Relaxed structures: AgCd2CCl

In AgCd2CCl, one Ag atom in 6 was replaced by Ni or Hg. All runs used one cell of 30 atoms, in which the atoms and the lattice relaxed.

AgCd2CCl (Pm), relaxed in r2SCAN:
{"group": "Pm", "cell": {"a": 4.429, "b": 4.574, "c": 4.575, "beta": 90.03}, "sites": [["Ag", "1b", 0.2364, 0.5, 0.5003], ["C", "1b", 0.7321, 0.5, 0.4999], ["Cd", "1a", 0.716, 0, 0.4999], ["Cd", "1b", 0.7149, 0.5, 0.9999], ["Cl", "1a", 0.1538, 0, 0.0001]]}

Ni substituting for Ag in AgCd2CCl (Pm), 1 in 6, spin-polarized, relaxed in r2SCAN:
30
Lattice="-4.6006 -4.6166 -4.2891 -4.6006 4.6166 -4.2891 4.6273 0 -8.6054" pbc="T T T"
Cl -4.583 -0.083 -16.588
C -2.292 -2.308 -14.121
Cd -2.289 0 -14.131
C -2.285 2.308 -13.955
Cl 0.018 0.083 -12.299
Cl -4.425 0.121 -12.056
Ag -2.21 -2.308 -11.919
Ag -2.229 2.308 -11.683
Cd -4.571 -2.308 -10.105
Cd -6.934 0.003 -10.036
Cd 0.033 -2.308 -9.871
C -2.252 -2.308 -9.766
Cd 2.312 0 -9.842
Cd 0.039 2.308 -9.665
Cd -2.241 -0.001 -9.581
Cd -4.601 2.308 -9.579
C -2.25 2.308 -9.461
Cl -4.726 -0.138 -8.076
Cl 0.175 -0.121 -7.767
Ag -2.293 -2.308 -7.587
Ni -2.31 2.308 -7.514
Cd -2.334 -0.003 -5.747
Cd -4.63 2.308 -5.665
C -2.328 2.308 -5.644
Cd -4.616 -2.308 -5.448
C -2.322 -2.308 -5.435
Cd 2.359 0.001 -5.292
Cl -0.126 0.138 -3.787
Ag -2.337 2.308 -3.416
Ag -2.338 -2.308 -3.245

Ni substituting for Ag in AgCd2CCl (Pm), 1 in 6, spin-polarized, relaxed in PBE:
30
Lattice="-4.6766 -4.6909 -4.2538 -4.6766 4.6909 -4.2538 4.7354 0 -8.5686" pbc="T T T"
Cl -4.605 -0.076 -16.553
C -2.291 -2.345 -14.007
Cd -2.285 0 -14.034
C -2.296 2.345 -13.821
Cl 0.071 0.076 -12.299
Cl -4.491 0.108 -12.096
Ag -2.221 -2.345 -11.816
Ag -2.263 2.345 -11.556
Cd -4.636 -2.345 -10.077
Cd -7.043 0.004 -9.989
Cd 0.061 -2.345 -9.81
Cd 2.392 0 -9.78
C -2.267 -2.345 -9.679
Cd 0.067 2.345 -9.623
Cd -2.267 -0.002 -9.496
Cd -4.664 2.345 -9.483
C -2.275 2.345 -9.348
Cl -4.794 -0.145 -8.088
Cl 0.186 -0.108 -7.843
Ag -2.309 -2.345 -7.508
Ni -2.351 2.345 -7.401
Cd -2.367 -0.004 -5.736
Cd -4.709 2.345 -5.628
C -2.364 2.345 -5.553
Cd -4.689 -2.345 -5.402
C -2.356 -2.345 -5.368
Cd 2.41 0.002 -5.242
Cl -0.118 0.145 -3.834
Ag -2.366 2.345 -3.352
Ag -2.372 -2.345 -3.182

Hg substituting for Ag in AgCd2CCl (Pm), 1 in 6, relaxed in r2SCAN (doubtful):
30
Lattice="-4.5503 -4.6571 -4.4236 -4.5503 4.6571 -4.4236 4.5463 0 -8.8429" pbc="T T T"
Cl -4.555 -0.086 -16.761
C -2.257 -2.329 -14.581
Cd -2.279 0 -14.547
C -2.301 2.329 -14.513
Ag -2.245 -2.329 -12.366
Cl -0.004 0.086 -12.338
Ag -2.345 2.329 -12.306
Cl -4.561 -0.047 -12.229
Cd -2.257 -0.028 -10.234
Cd -4.583 2.329 -10.244
Cd 0.037 2.329 -10.219
C -2.252 -2.329 -10.14
Cd -0.005 -2.329 -10.073
Cd 2.271 0 -10.123
C -2.251 2.329 -10.067
Cd -4.523 -2.329 -10.008
Cd -6.847 0.029 -10.016
Cl -4.543 0.052 -8.022
Ag -2.279 -2.329 -7.914
Hg -2.275 2.329 -7.914
Cl -0.01 0.047 -7.806
Cd -4.55 -2.329 -5.754
Cd 2.293 0.028 -5.81
C -2.297 2.329 -5.759
C -2.304 -2.329 -5.688
Cd -2.296 -0.029 -5.593
Cd -4.589 2.329 -5.608
Cl 0.007 -0.052 -3.598
Ag -2.311 -2.329 -3.46
Ag -2.208 2.329 -3.52

Hg substituting for Ag in AgCd2CCl (Pm), 1 in 6, relaxed in PBE:
30
Lattice="-4.5966 -4.7195 -4.4269 -4.5966 4.7195 -4.4269 4.5972 0 -8.8542" pbc="T T T"
Cl -4.596 -0.074 -16.778
C -2.274 -2.36 -14.597
Cd -2.298 0 -14.562
C -2.321 2.36 -14.527
Ag -2.269 -2.36 -12.382
Cl 0 0.074 -12.351
Ag -2.359 2.36 -12.32
Cl -4.615 -0.057 -12.248
Cd -2.284 -0.031 -10.26
Cd -4.628 2.36 -10.268
C -2.272 -2.36 -10.152
Cd 0.041 2.36 -10.241
Cd -0.002 -2.36 -10.072
Cd 2.299 0 -10.135
C -2.273 2.36 -10.085
Cd -4.566 -2.36 -10.002
Cd -6.909 0.032 -10.01
Cl -4.578 0.059 -8.022
Ag -2.299 -2.36 -7.922
Hg -2.297 2.36 -7.921
Cl -0.018 0.057 -7.821
Cd -4.594 -2.36 -5.77
Cd 2.313 0.031 -5.833
C -2.32 2.36 -5.758
C -2.326 -2.36 -5.692
Cd -2.312 -0.032 -5.583
Cd -4.636 2.36 -5.601
Cl 0.019 -0.059 -3.595
Ag -2.328 -2.36 -3.461
Ag -2.237 2.36 -3.522
